Relaxed structures: Pnma YScO3(100) on P31c Si3N4(10-10)

1 cell of YScO3(100) on 1 of Si3N4(10-10), with [001] along [0001]; the film is strained by +3.6% and −1.8% in the plane and −0.4% along its normal. The learned potential PET-MAD placed the film on the substrate, for up to three pairs of terminations. DFT then relaxed up to 6 Å on each side of the interface, with the rest of the substrate held and the rest of the film rigid, and the same atoms of each slab alone.

The interface (48 N, 42 O, 14 Sc, 36 Si and 14 Y atoms), relaxed in r2SCAN+rVV10:
154
Lattice="5.6136 0 0 0 7.7442 0 0 0 53.76" pbc="T T F"
N 0.843 6.242 7.08
N 1.518 1.291 7.263
N 2.784 3.973 7.661
Si 0.678 0.008 7.771
Si 1.839 5.329 7.963
Si 1.753 2.566 8.272
Si 4.159 3.574 8.93
N 0.137 2.799 9.167
N 5.445 0 9.313
N 3.015 2.407 9.47
N 1.544 5.553 9.636
N 4.273 5.07 9.835
Si 5.596 6.179 10.09
Si 5.58 1.431 10.358
Si 2.796 5.232 10.753
Si 2.785 2.238 11.12
N 1.443 1.181 11.332
N 4.348 1.651 11.619
N 2.494 3.848 11.723
N 0.181 6.541 11.778
N 2.994 6.516 11.872
Si 1.587 7.454 12.234
Si 4.447 6.429 12.82
Si 4.447 1.629 13.363
Si 2.806 4.094 13.391
N 4.337 4.9 13.636
N 1.644 0 13.941
N 4.45 0 13.941
N 3.025 2.452 13.92
N 0.218 2.452 13.962
N 1.53 4.9 14.246
Si 1.64 1.629 14.519
Si 5.612 4.094 14.491
Si 1.64 6.429 15.062
Si 4.447 7.431 15.64
N 0.218 6.5 16.054
N 3.025 6.536 16.075
N 5.298 3.872 16.177
N 1.53 1.687 16.252
N 4.337 1.158 16.557
Si 5.612 2.301 16.828
Si 5.612 5.221 17.212
Si 2.806 1.349 17.377
Si 2.806 6.173 17.761
N 1.53 5.03 18.032
N 4.337 5.559 18.337
N 2.491 0 18.412
N 3.025 2.628 18.535
N 0.218 2.664 18.514
Si 1.64 3.558 18.948
Si 4.447 2.557 19.526
Si 2.806 0.222 20.098
Si 4.447 5.501 20.07
N 4.337 1.028 20.343
N 1.644 3.872 20.648
N 4.45 3.872 20.648
N 3.025 6.324 20.627
N 0.218 6.324 20.669
N 1.53 1.028 20.953
Si 5.612 0.222 21.197
Si 1.64 5.501 21.226
Si 1.656 2.556 21.77
Si 4.457 3.555 22.35
N 0.242 2.643 22.765
N 3.047 2.632 22.788
N 5.315 0.025 22.896
N 1.493 5.535 22.944
N 4.31 5.035 23.25
Si 5.59 6.178 23.527
Si 0.037 1.379 23.936
Si 2.773 5.238 24.06
Si 2.838 2.295 24.483
N 1.536 1.188 24.816
N 4.426 1.804 25.088
N 2.469 3.871 25.098
N 2.96 6.57 25.125
N 0.172 6.519 25.216
Si 1.582 7.425 25.704
Si 4.346 6.511 26.16
Si 4.528 1.647 26.833
Si 2.797 4.02 26.755
N 4.035 5.154 27.146
N 4.27 0.035 27.255
O 1.507 7.548 27.335
N 3.346 2.615 27.471
O 1.553 4.375 27.77
O 0.146 2.095 27.958
Sc 5.229 4.18 28.567
Y 2.626 6.212 28.744
Sc 5.518 0.095 28.859
Y 2.123 2.43 29.263
O 0.423 5.994 29.33
O 3.627 4.52 29.944
O 3.873 7.452 30.121
O 1.008 0.816 30.504
O 0.779 3.635 30.635
O 3.33 2.195 31.329
Y 5.311 5.956 31.395
Sc 2.662 0.273 31.715
Sc 2.592 4.122 31.727
Y 5.452 2.155 32.028
O 1.899 6.067 31.998
O 4.292 4.579 32.822
O 4.353 7.49 32.819
O 1.53 0.735 33.471
O 1.53 3.62 33.472
O 4.673 2.177 34.215
Y 2.651 6.05 34.216
Sc 5.397 0.24 34.547
Sc 5.396 4.114 34.546
Y 2.529 2.178 34.877
O 0.507 6.049 34.879
O 3.651 4.609 35.623
O 3.65 7.49 35.623
O 0.841 0.733 36.318
O 0.845 3.619 36.316
O 3.313 2.177 37.06
Y 5.335 6.05 37.062
Sc 2.59 0.241 37.392
Sc 2.59 4.113 37.393
Y 5.457 2.177 37.722
O 1.866 6.049 37.724
O 4.335 4.609 38.469
O 4.337 7.49 38.468
O 1.53 0.735 39.162
O 1.53 3.62 39.163
O 4.673 2.177 39.906
Y 2.651 6.05 39.907
Sc 5.397 0.24 40.238
Sc 5.396 4.114 40.238
Y 2.529 2.178 40.568
O 0.507 6.049 40.57
O 3.651 4.609 41.314
O 3.65 7.49 41.314
O 0.87 0.744 41.96
O 0.87 3.612 41.961
Y 5.328 6.05 42.718
O 3.284 2.179 42.841
Sc 2.554 0.224 43.082
Sc 2.554 4.131 43.083
Y 5.527 2.177 43.435
O 1.846 6.051 43.452
O 4.348 4.585 44.081
O 4.351 7.517 44.079
O 1.398 0.751 44.787
O 1.397 3.606 44.788
O 4.835 2.179 45.66
Y 2.451 6.05 45.734
Sc 5.182 0.122 45.846
Sc 5.182 4.235 45.846
Y 2.695 2.179 45.997
O 0.379 6.051 46.305
O 3.358 0.093 46.691
O 3.36 4.265 46.694

The strained slab of Pnma YScO3(100) alone (42 O, 14 Sc and 14 Y atoms), relaxed in r2SCAN+rVV10:
70
Lattice="5.6136 0 0 0 7.7442 0 0 0 32" pbc="T T F"
O 1.835 0.431 6.709
O 1.834 3.999 6.705
O 4.814 2.214 7.087
Y 2.496 6.086 7.399
Sc 0.013 0.402 7.546
Sc 0.013 4.026 7.545
Y 2.744 2.217 7.67
O 0.346 6.086 7.715
O 3.803 4.65 8.602
O 3.804 7.519 8.604
O 0.849 0.747 9.314
O 0.854 3.675 9.31
O 3.358 2.213 9.944
Y 5.285 6.087 9.949
Sc 2.645 0.295 10.311
Sc 2.645 4.131 10.311
O 1.913 6.085 10.525
Y 5.487 2.213 10.682
O 4.328 4.652 11.427
O 4.327 7.517 11.429
O 1.549 0.771 12.079
O 1.55 3.656 12.08
O 4.693 2.213 12.823
Y 2.671 6.086 12.825
Sc 5.417 0.276 13.155
Sc 5.416 4.15 13.155
Y 2.548 2.214 13.485
O 0.527 6.085 13.487
O 3.671 4.645 14.231
O 3.67 7.526 14.231
O 0.861 0.769 14.926
O 0.864 3.655 14.924
O 3.333 2.213 15.668
Y 5.355 6.086 15.67
Sc 2.609 0.277 16
Sc 2.609 4.149 16.001
Y 5.477 2.213 16.331
O 1.885 6.085 16.332
O 4.355 4.645 17.077
O 4.356 7.526 17.076
O 1.549 0.771 17.77
O 1.55 3.656 17.771
O 4.693 2.213 18.514
Y 2.671 6.086 18.516
Sc 5.417 0.276 18.846
Sc 5.416 4.15 18.846
Y 2.548 2.214 19.176
O 0.527 6.085 19.178
O 3.671 4.645 19.922
O 3.67 7.526 19.922
O 0.89 0.78 20.568
O 0.89 3.648 20.569
Y 5.348 6.086 21.326
O 3.304 2.214 21.449
Sc 2.574 0.26 21.691
Sc 2.573 4.167 21.691
Y 5.546 2.213 22.044
O 1.865 6.086 22.06
O 4.368 4.621 22.689
O 4.371 7.552 22.687
O 1.418 0.786 23.396
O 1.417 3.642 23.396
O 4.855 2.215 24.268
Y 2.471 6.086 24.342
Sc 5.202 0.157 24.455
Sc 5.202 4.271 24.455
Y 2.715 2.215 24.605
O 0.399 6.087 24.913
O 3.378 0.128 25.299
O 3.38 4.301 25.302

The interface (48 N, 42 O, 14 Sc, 36 Si and 14 Y atoms), relaxed in r2SCAN+rVV10:
154
Lattice="5.6136 0 0 0 7.7442 0 0 0 53.76" pbc="T T F"
Si 5.57 0.753 7.382
N 1.598 1.053 7.524
N 2.188 3.832 7.659
N 4.275 1.631 7.855
N 0.08 6.882 7.874
Si 2.639 2.337 8.007
N 2.951 6.314 8.231
Si 1.681 7.311 8.485
Si 2.659 4.718 8.974
Si 4.455 6.425 8.993
Si 4.406 1.581 9.673
N 4.346 4.861 9.67
N 2.893 2.305 9.823
N 0.167 2.429 10.162
N 1.585 7.73 10.154
N 4.462 7.704 10.168
N 1.467 4.974 10.288
Si 5.582 4.106 10.599
Si 1.6 1.611 10.685
Si 1.617 6.413 11.238
Si 4.442 7.4 11.84
N 3.018 6.502 12.236
N 5.298 3.872 12.331
N 0.223 6.506 12.259
N 1.53 1.687 12.407
N 4.337 1.158 12.712
Si 5.612 2.301 12.982
Si 5.612 5.221 13.366
Si 2.806 1.349 13.532
Si 2.806 6.173 13.916
N 1.53 5.03 14.186
N 4.337 5.559 14.492
N 2.491 0 14.567
N 3.025 2.628 14.69
N 0.218 2.664 14.669
Si 1.64 3.558 15.103
Si 4.447 2.557 15.681
Si 4.447 5.501 16.224
Si 2.806 0.222 16.253
N 4.337 1.028 16.497
N 1.644 3.872 16.803
N 4.45 3.872 16.803
N 0.218 6.324 16.823
N 3.025 6.324 16.782
N 1.53 1.028 17.108
Si 5.612 0.222 17.352
Si 1.64 5.501 17.381
Si 1.64 2.557 17.924
Si 4.447 3.558 18.502
N 0.218 2.628 18.915
N 3.025 2.664 18.936
N 5.298 0 19.038
N 1.53 5.559 19.113
N 4.337 5.03 19.419
Si 5.612 6.173 19.689
Si 5.612 1.349 20.073
Si 2.806 5.221 20.239
Si 2.806 2.301 20.623
N 1.53 1.158 20.893
N 4.326 1.673 21.184
N 2.497 3.878 21.283
N 0.221 6.535 21.374
N 3.035 6.503 21.392
Si 1.646 7.415 21.814
Si 4.454 6.453 22.393
Si 4.454 1.647 22.907
Si 2.819 4.145 22.966
N 4.354 4.934 23.22
N 0.237 2.501 23.409
N 4.46 0.024 23.516
N 3.044 2.486 23.481
N 1.653 7.73 23.514
N 1.557 4.959 23.841
Si 1.624 1.637 23.948
Si 0.043 4.127 24.034
Si 1.66 6.46 24.754
Si 4.427 7.463 25.232
N 1.526 1.721 25.675
N 5.381 3.905 25.688
N 3.058 6.566 25.779
N 0.252 6.679 25.813
N 4.341 1.287 26.027
Si 0.047 2.377 26.266
Si 2.919 2.097 26.542
Sc 4.617 5.214 27.036
O 3.067 3.649 27.061
Y 1.733 6.972 27.804
O 0.049 2.385 27.922
O 2.598 1.392 28.016
O 0.665 5.174 28.484
O 3.792 6.661 28.6
Sc 4.495 0.861 28.707
Y 1.791 3.386 28.886
O 0.505 0.058 29.68
O 3.299 4.27 30.408
O 3.574 1.145 30.484
O 0.881 2.817 30.946
Y 4.404 6.555 30.885
Sc 1.579 0.798 31.3
Sc 1.679 4.692 31.555
Y 4.384 2.794 31.726
O 2.322 6.626 31.723
O 5.441 5.152 32.372
O 5.562 0.297 32.506
O 2.688 1.365 33.162
O 2.688 4.25 33.163
O 5.159 2.807 33.906
Y 1.567 6.679 33.907
Sc 4.434 0.87 34.237
Sc 4.435 4.744 34.237
Y 1.689 2.808 34.567
O 3.711 6.679 34.569
O 0.568 0.376 35.314
O 0.567 5.239 35.314
O 3.377 1.363 36.009
O 3.373 4.249 36.007
O 0.904 2.807 36.751
Y 4.496 6.679 36.753
Sc 1.628 0.871 37.082
Sc 1.628 4.743 37.084
Y 4.374 2.807 37.413
O 2.352 6.679 37.415
O 5.495 0.376 38.159
O 5.496 5.239 38.16
O 2.688 1.365 38.853
O 2.688 4.25 38.854
O 5.159 2.807 39.597
Y 1.567 6.679 39.598
Sc 4.434 0.87 39.929
Sc 4.435 4.744 39.928
Y 1.689 2.808 40.258
O 3.711 6.679 40.26
O 0.568 0.376 41.005
O 0.567 5.239 41.005
O 3.348 1.373 41.651
O 3.348 4.242 41.651
Y 4.503 6.68 42.409
O 0.934 2.808 42.532
Sc 1.664 0.853 42.773
Sc 1.664 4.761 42.773
Y 4.305 2.806 43.126
O 2.372 6.68 43.143
O 5.481 0.402 43.77
O 5.483 5.215 43.772
O 2.82 1.38 44.478
O 2.821 4.236 44.479
O 4.996 2.808 45.351
Y 1.767 6.68 45.425
Sc 4.65 0.751 45.537
Sc 4.649 4.864 45.537
Y 1.523 2.809 45.688
O 3.839 6.681 45.996
O 0.86 0.722 46.381
O 0.858 4.894 46.384
